Relaxed structures: Na4H2O2BrCl

In Na4H2O2BrCl, every Na atom was replaced by Li, K or Rb. Each began in the structure of Na4H2O2BrCl, and the atoms and the lattice relaxed within its symmetry.

Na4H2O2BrCl (Pm), relaxed in PBEsol+D3(BJ) (VASP):
{"group": "Pm", "cell": {"a": 5.943, "b": 3.641, "c": 7.233, "beta": 108.04}, "sites": [["Br", "1a", 0.3112, 0, 0.2006], ["Cl", "1b", 0.6937, 0.5, 0.7974], ["H", "1a", 0.3695, 0, 0.7233], ["H", "1b", 0.6366, 0.5, 0.2818], ["Na", "1a", 0.7953, 0, 0.111], ["Na", "1a", 0.8023, 0, 0.5359], ["Na", "1b", 0.187, 0.5, 0.8771], ["Na", "1b", 0.1984, 0.5, 0.4705], ["O", "1a", 0.1962, 0, 0.6787], ["O", "1b", 0.8099, 0.5, 0.3237]]}

Na4H2O2BrCl (Pm), relaxed in vdW-DF-C09 (SIESTA):
{"group": "Pm", "cell": {"a": 6.067, "b": 3.709, "c": 7.37, "beta": 107.91}, "sites": [["Br", "1a", 0.3105, 0, 0.2], ["Cl", "1b", 0.695, 0.5, 0.7981], ["H", "1a", 0.365, 0, 0.7218], ["H", "1b", 0.6409, 0.5, 0.2839], ["Na", "1a", 0.7939, 0, 0.1121], ["Na", "1a", 0.8016, 0, 0.5357], ["Na", "1b", 0.1886, 0.5, 0.876], ["Na", "1b", 0.1988, 0.5, 0.4702], ["O", "1a", 0.1935, 0, 0.6767], ["O", "1b", 0.8122, 0.5, 0.3255]]}

Li4H2O2BrCl (Pm), relaxed in PBEsol (our DFT code):
{"group": "Pm", "cell": {"a": 5.745, "b": 3.274, "c": 6.544, "beta": 106.75}, "sites": [["Br", "1a", 0.2999, 0, 0.1972], ["Cl", "1b", 0.7174, 0.5, 0.804], ["H", "1a", 0.3582, 0, 0.713], ["H", "1b", 0.645, 0.5, 0.2926], ["Li", "1a", 0.8223, 0, 0.1291], ["Li", "1a", 0.8375, 0, 0.5387], ["Li", "1b", 0.1579, 0.5, 0.8597], ["Li", "1b", 0.1586, 0.5, 0.465], ["O", "1a", 0.1801, 0, 0.6716], ["O", "1b", 0.823, 0.5, 0.3291]]}

Li4H2O2BrCl (Pm), relaxed in PBEsol+D3(BJ) (VASP):
{"group": "Pm", "cell": {"a": 5.601, "b": 3.239, "c": 6.431, "beta": 106.97}, "sites": [["Br", "1a", 0.3023, 0, 0.1978], ["Cl", "1b", 0.71, 0.5, 0.8014], ["H", "1a", 0.3659, 0, 0.718], ["H", "1b", 0.6392, 0.5, 0.2892], ["Li", "1a", 0.8188, 0, 0.1273], ["Li", "1a", 0.8335, 0, 0.536], ["Li", "1b", 0.1601, 0.5, 0.8607], ["Li", "1b", 0.1653, 0.5, 0.4683], ["O", "1a", 0.1825, 0, 0.6738], ["O", "1b", 0.8225, 0.5, 0.3274]]}

Li4H2O2BrCl (Pm), relaxed in vdW-DF-C09 (SIESTA):
{"group": "Pm", "cell": {"a": 5.708, "b": 3.317, "c": 6.582, "beta": 106.94}, "sites": [["Br", "1a", 0.3042, 0, 0.1984], ["Cl", "1b", 0.7087, 0.5, 0.8012], ["H", "1a", 0.3635, 0, 0.717], ["H", "1b", 0.6414, 0.5, 0.2897], ["Li", "1a", 0.8164, 0, 0.1252], ["Li", "1a", 0.8287, 0, 0.5381], ["Li", "1b", 0.1642, 0.5, 0.8629], ["Li", "1b", 0.1681, 0.5, 0.4665], ["O", "1a", 0.1816, 0, 0.6727], ["O", "1b", 0.8231, 0.5, 0.3284]]}

K4H2O2BrCl (Pm), relaxed in PBEsol (our DFT code):
{"group": "Pm", "cell": {"a": 6.532, "b": 4.171, "c": 8.299, "beta": 108.17}, "sites": [["Br", "1a", 0.322, 0, 0.1996], ["Cl", "1b", 0.6817, 0.5, 0.7995], ["H", "1a", 0.352, 0, 0.7165], ["H", "1b", 0.6516, 0.5, 0.2861], ["K", "1a", 0.7876, 0, 0.5401], ["K", "1a", 0.7883, 0, 0.1073], ["K", "1b", 0.2011, 0.5, 0.8822], ["K", "1b", 0.2119, 0.5, 0.4664], ["O", "1a", 0.1948, 0, 0.6759], ["O", "1b", 0.8089, 0.5, 0.3265]]}

K4H2O2BrCl (Pm), relaxed in PBEsol+D3(BJ) (VASP):
{"group": "Pm", "cell": {"a": 6.343, "b": 4.113, "c": 8.159, "beta": 108.29}, "sites": [["Br", "1a", 0.3201, 0, 0.1985], ["Cl", "1b", 0.6805, 0.5, 0.7999], ["H", "1a", 0.364, 0, 0.7197], ["H", "1b", 0.6409, 0.5, 0.2833], ["K", "1a", 0.7843, 0, 0.5406], ["K", "1a", 0.7866, 0, 0.1058], ["K", "1b", 0.202, 0.5, 0.8827], ["K", "1b", 0.2168, 0.5, 0.4668], ["O", "1a", 0.2015, 0, 0.6767], ["O", "1b", 0.8034, 0.5, 0.326]]}

K4H2O2BrCl (Pm), relaxed in vdW-DF-C09 (SIESTA):
{"group": "Pm", "cell": {"a": 6.451, "b": 4.174, "c": 8.268, "beta": 108.13}, "sites": [["Br", "1a", 0.3203, 0, 0.1978], ["Cl", "1b", 0.6807, 0.5, 0.8006], ["H", "1a", 0.3561, 0, 0.718], ["H", "1b", 0.6481, 0.5, 0.2851], ["K", "1a", 0.7843, 0, 0.5404], ["K", "1a", 0.788, 0, 0.1079], ["K", "1b", 0.2018, 0.5, 0.8808], ["K", "1b", 0.2164, 0.5, 0.4668], ["O", "1a", 0.1946, 0, 0.6736], ["O", "1b", 0.8096, 0.5, 0.329]]}

Rb4H2O2BrCl (Pm), relaxed in PBEsol (our DFT code):
{"group": "Pm", "cell": {"a": 6.754, "b": 4.392, "c": 8.721, "beta": 108.2}, "sites": [["Br", "1a", 0.3246, 0, 0.1986], ["Cl", "1b", 0.6782, 0.5, 0.8007], ["H", "1a", 0.3475, 0, 0.7142], ["H", "1b", 0.6556, 0.5, 0.2878], ["O", "1a", 0.1955, 0, 0.6746], ["O", "1b", 0.8077, 0.5, 0.3277], ["Rb", "1a", 0.7814, 0, 0.5416], ["Rb", "1a", 0.7873, 0, 0.1062], ["Rb", "1b", 0.2044, 0.5, 0.8834], ["Rb", "1b", 0.2181, 0.5, 0.465]]}

Rb4H2O2BrCl (Pm), relaxed in PBEsol+D3(BJ) (VASP):
{"group": "Pm", "cell": {"a": 6.559, "b": 4.319, "c": 8.587, "beta": 108.42}, "sites": [["Br", "1a", 0.3236, 0, 0.198], ["Cl", "1b", 0.6765, 0.5, 0.8005], ["H", "1a", 0.3603, 0, 0.7181], ["H", "1b", 0.6442, 0.5, 0.2846], ["O", "1a", 0.2031, 0, 0.676], ["O", "1b", 0.8014, 0.5, 0.3268], ["Rb", "1a", 0.7787, 0, 0.5422], ["Rb", "1a", 0.7862, 0, 0.1042], ["Rb", "1b", 0.2034, 0.5, 0.8842], ["Rb", "1b", 0.2225, 0.5, 0.4654]]}

Rb4H2O2BrCl (Pm), relaxed in vdW-DF-C09 (SIESTA):
{"group": "Pm", "cell": {"a": 6.672, "b": 4.388, "c": 8.705, "beta": 108.34}, "sites": [["Br", "1a", 0.3224, 0, 0.197], ["Cl", "1b", 0.6774, 0.5, 0.8014], ["H", "1a", 0.3533, 0, 0.7161], ["H", "1b", 0.651, 0.5, 0.2868], ["O", "1a", 0.1969, 0, 0.6729], ["O", "1b", 0.8073, 0.5, 0.3299], ["Rb", "1a", 0.7783, 0, 0.5422], ["Rb", "1a", 0.7865, 0, 0.1056], ["Rb", "1b", 0.2039, 0.5, 0.8828], ["Rb", "1b", 0.2229, 0.5, 0.4654]]}
